Relaxed structures: P41212 Ti5Si4(001) on Fm-3m Au(100)

1 cell of Ti5Si4(001) on 5 of Au(100), with [010] along [01-3]; the film is strained by −2.7% and −2.7% in the plane and +1.4% along its normal. The learned potential PET-MAD placed the film on the substrate, for up to three pairs of terminations. DFT then relaxed up to 6 Å on each side of the interface, with the rest of the substrate held and the rest of the film rigid, and the same atoms of each slab alone.

The interface (30 Au, 16 Si and 20 Ti atoms), relaxed in r2SCAN+rVV10:
66
Lattice="2.9074 5.8147 0 -5.8147 2.9074 0 0 0 38.4" pbc="T T F"
Au -1.451 1.448 7.483
Au -4.358 4.355 7.483
Au -1.451 4.355 7.483
Au 1.456 4.355 7.483
Au -1.451 7.262 7.483
Au -2.906 2.9 9.52
Au 0.001 2.9 9.52
Au -2.906 5.807 9.52
Au 0.001 5.807 9.52
Au -2.906 8.715 9.52
Au -1.447 1.457 11.588
Au -4.354 4.364 11.588
Au -1.447 4.364 11.588
Au 1.46 4.364 11.588
Au -1.447 7.271 11.588
Au -5.798 2.904 13.629
Au -2.895 2.908 13.619
Au 0.003 2.908 13.647
Au -2.909 5.808 13.64
Au 0.001 5.806 13.639
Au -1.462 1.434 15.679
Au -4.33 4.328 15.695
Au -1.469 4.328 15.709
Au 1.465 4.372 15.674
Au -1.431 7.283 15.669
Au -0.118 2.788 17.692
Au -2.864 5.786 17.738
Au -0.064 5.959 17.725
Au -5.518 2.846 17.858
Au -2.78 3.027 18.386
Si 1.307 4.378 19.028
Ti -1.45 1.068 19.746
Ti -4.356 4.812 19.757
Ti -1.354 5.734 20.241
Si -2.352 8.398 20.521
Si -0.561 3.287 20.755
Ti -2.895 2.87 21.318
Ti 1.487 4.334 21.5
Si -3.157 5.201 22.025
Si 0.352 6.415 22.085
Ti 0.025 1.463 22.467
Ti -1.926 7.311 22.869
Ti -0.963 4.479 23.327
Si -3.597 3.593 23.686
Si 1.628 5.363 23.841
Ti -3.828 5.954 24.412
Ti -2.414 1.608 24.458
Si -0.353 2.699 25.061
Si -1.534 6.213 25.21
Ti -5.31 3.013 25.585
Ti -2.456 3.961 25.979
Ti 0.402 4.911 26.39
Si -4.549 5.242 26.748
Si -0.456 7.478 26.894
Ti -1.065 2.063 27.503
Ti -2.559 6.382 27.555
Si 2.156 5.537 28.181
Si -1.337 4.363 28.295
Ti -3.968 3.496 28.51
Ti 0.904 3.463 29.079
Ti -0.042 6.341 29.395
Si -0.257 1.311 29.916
Si -2.729 5.314 29.991
Ti -1.378 3.344 30.619
Ti -3.004 7.66 30.554
Si -3.62 2.519 30.932

The strained slab of P41212 Ti5Si4(001) alone (16 Si and 20 Ti atoms), relaxed in r2SCAN+rVV10:
36
Lattice="2.9074 5.8147 0 -5.8147 2.9074 0 0 0 25.6" pbc="T T F"
Si 0.489 4.299 6.835
Ti -1.471 0.924 7.603
Ti -4.402 4.88 7.566
Si -2.291 8.366 8.231
Ti -1.285 5.731 8.325
Si -0.622 3.186 8.575
Ti -2.932 2.827 9.186
Ti 1.513 4.329 9.252
Si -3.207 5.172 9.852
Si 0.426 6.404 9.97
Ti 0.054 1.428 10.338
Ti -1.91 7.273 10.713
Ti -0.955 4.443 11.142
Si -3.581 3.553 11.538
Si 1.646 5.31 11.674
Ti -2.399 1.566 12.313
Ti -3.82 5.912 12.258
Si -0.343 2.663 12.903
Si -1.524 6.177 13.052
Ti -5.3 2.978 13.427
Ti -2.446 3.926 13.82
Ti 0.412 4.875 14.232
Si -4.539 5.207 14.589
Si -0.446 7.443 14.736
Ti -1.056 2.027 15.345
Ti -2.549 6.346 15.397
Si 2.165 5.501 16.023
Si -1.327 4.327 16.137
Ti -3.958 3.461 16.352
Ti 0.914 3.427 16.921
Ti -0.032 6.305 17.237
Si -0.247 1.275 17.758
Si -2.72 5.279 17.833
Ti -2.994 7.625 18.396
Ti -1.368 3.308 18.461
Si -3.611 2.484 18.774

The strained slab of P41212 Ti5Si4(001) alone (16 Si and 20 Ti atoms), relaxed in r2SCAN+rVV10:
36
Lattice="2.9074 5.8147 0 -5.8147 2.9074 0 0 0 25.6" pbc="T T F"
Si -3.958 4.968 6.912
Ti 1.074 4.505 7.068
Si 0.26 6.909 7.323
Ti -1.921 5.982 7.847
Ti -0.352 1.614 7.907
Si -0.769 3.908 8.613
Si -2.953 8.017 8.702
Ti -3.344 3.076 8.899
Ti -4.286 5.919 9.447
Ti 0.608 5.798 9.928
Si -2.042 4.982 10.231
Si 0.292 0.895 10.358
Ti -0.817 2.943 10.985
Ti -2.291 7.272 11.04
Si -2.893 1.818 11.605
Si 1.184 4.092 11.77
Ti -3.763 4.402 12.123
Ti -0.925 5.357 12.549
Ti -0.969 0.491 12.948
Si -1.836 3.091 13.326
Si -3.027 6.624 13.478
Ti -0.96 7.699 14.026
Ti 0.454 3.359 14.096
Si -5 3.965 14.69
Si 0.22 5.722 14.832
Ti -2.392 4.829 15.191
Ti -1.442 1.982 15.635
Ti 2.417 4.964 16.113
Si -3.763 2.867 16.358
Si -0.174 4.088 16.461
Ti 0.969 2.046 17.122
Ti -0.434 6.437 17.203
Si -2.739 5.971 17.832
Ti -2.04 3.479 17.999
Si -1.065 1.034 18.138
Ti -4.843 2.497 18.597

The interface (30 Au, 16 Si and 20 Ti atoms), relaxed in r2SCAN+rVV10:
66
Lattice="2.9074 5.8147 0 -5.8147 2.9074 0 0 0 38.4" pbc="T T F"
Au -1.451 1.448 7.544
Au -4.358 4.355 7.544
Au -1.451 4.355 7.544
Au 1.456 4.355 7.544
Au -1.451 7.262 7.544
Au -2.906 2.9 9.581
Au 0.001 2.9 9.581
Au -2.906 5.807 9.581
Au 0.001 5.807 9.581
Au -2.906 8.715 9.581
Au -1.447 1.457 11.649
Au -4.354 4.364 11.649
Au -1.447 4.364 11.649
Au 1.46 4.364 11.649
Au -1.447 7.271 11.649
Au -5.778 2.926 13.72
Au -2.919 2.933 13.704
Au 0.008 2.904 13.697
Au -2.933 5.836 13.676
Au 0.018 5.834 13.671
Au -1.509 4.433 15.648
Au -1.394 1.464 15.723
Au 1.472 4.351 15.711
Au -1.409 7.281 15.738
Au -4.401 4.399 16.005
Au -2.887 2.858 17.83
Au -0.079 3.254 17.763
Au 0.229 5.926 17.899
Au -2.934 8.296 17.932
Au -2.545 5.592 18.011
Ti -4.687 4.377 19.201
Si -1.282 2.173 19.718
Ti -1.054 7.26 19.873
Si -3.445 6.386 20.271
Ti -2.274 4.272 20.584
Ti 1.966 5.784 20.706
Si -4.396 3.278 21.501
Si -0.316 5.467 21.479
Ti 0.531 2.873 21.87
Ti -2.301 1.938 22.22
Ti -2.234 6.817 22.703
Si -1.41 4.178 23.065
Si -0.227 0.674 23.175
Ti 0.626 5.398 23.816
Ti -3.705 3.926 23.854
Si -4.05 6.231 24.423
Si -0.522 7.404 24.566
Ti -0.829 2.447 24.957
Ti -1.784 5.293 25.36
Ti -2.734 8.158 25.761
Si 0.484 4.381 26.127
Si -3.051 3.192 26.29
Ti -4.127 5.26 26.851
Ti 0.221 6.671 26.896
Si -0.387 1.21 27.526
Si -2.147 6.443 27.642
Ti -1.232 3.822 27.977
Ti 1.583 4.764 28.43
Ti -4.291 2.808 28.946
Si 0.705 2.451 29.201
Si -0.513 6.073 29.264
Ti -1.35 1.319 29.947
Ti -2.851 5.75 30.011
Si -2.314 3.454 30.534
Ti 0.094 4.241 30.803
Si 2.513 5.085 30.905

The strained slab of P41212 Ti5Si4(001) alone (16 Si and 20 Ti atoms), relaxed in r2SCAN+rVV10:
36
Lattice="2.9074 5.8147 0 -5.8147 2.9074 0 0 0 25.6" pbc="T T F"
Ti -4.805 4.376 6.977
Si -1.366 2.214 7.414
Ti -0.984 7.353 7.601
Si -3.391 6.418 7.689
Ti -2.388 4.269 8.353
Ti 1.957 5.775 8.456
Si -0.364 5.488 9.128
Si -4.449 3.298 9.22
Ti 0.498 2.898 9.41
Ti -2.351 1.95 9.95
Ti -2.267 6.843 10.399
Si -1.421 4.191 10.75
Si -0.243 0.716 10.889
Ti 0.608 5.421 11.486
Ti -3.716 3.955 11.554
Si -4.072 6.261 12.123
Si -0.545 7.426 12.269
Ti -0.85 2.475 12.653
Ti -1.805 5.322 13.056
Ti -2.755 8.186 13.456
Si 0.463 4.41 13.823
Si -3.072 3.221 13.986
Ti -4.149 5.288 14.546
Ti 0.199 6.699 14.591
Si -0.408 1.238 15.221
Si -2.168 6.471 15.338
Ti -1.254 3.85 15.672
Ti 1.561 4.793 16.125
Ti -4.312 2.837 16.642
Si 0.683 2.479 16.897
Si -0.535 6.102 16.959
Ti -1.371 1.347 17.642
Ti -2.873 5.779 17.706
Si -2.335 3.483 18.23
Ti 0.073 4.27 18.498
Si 2.492 5.114 18.6
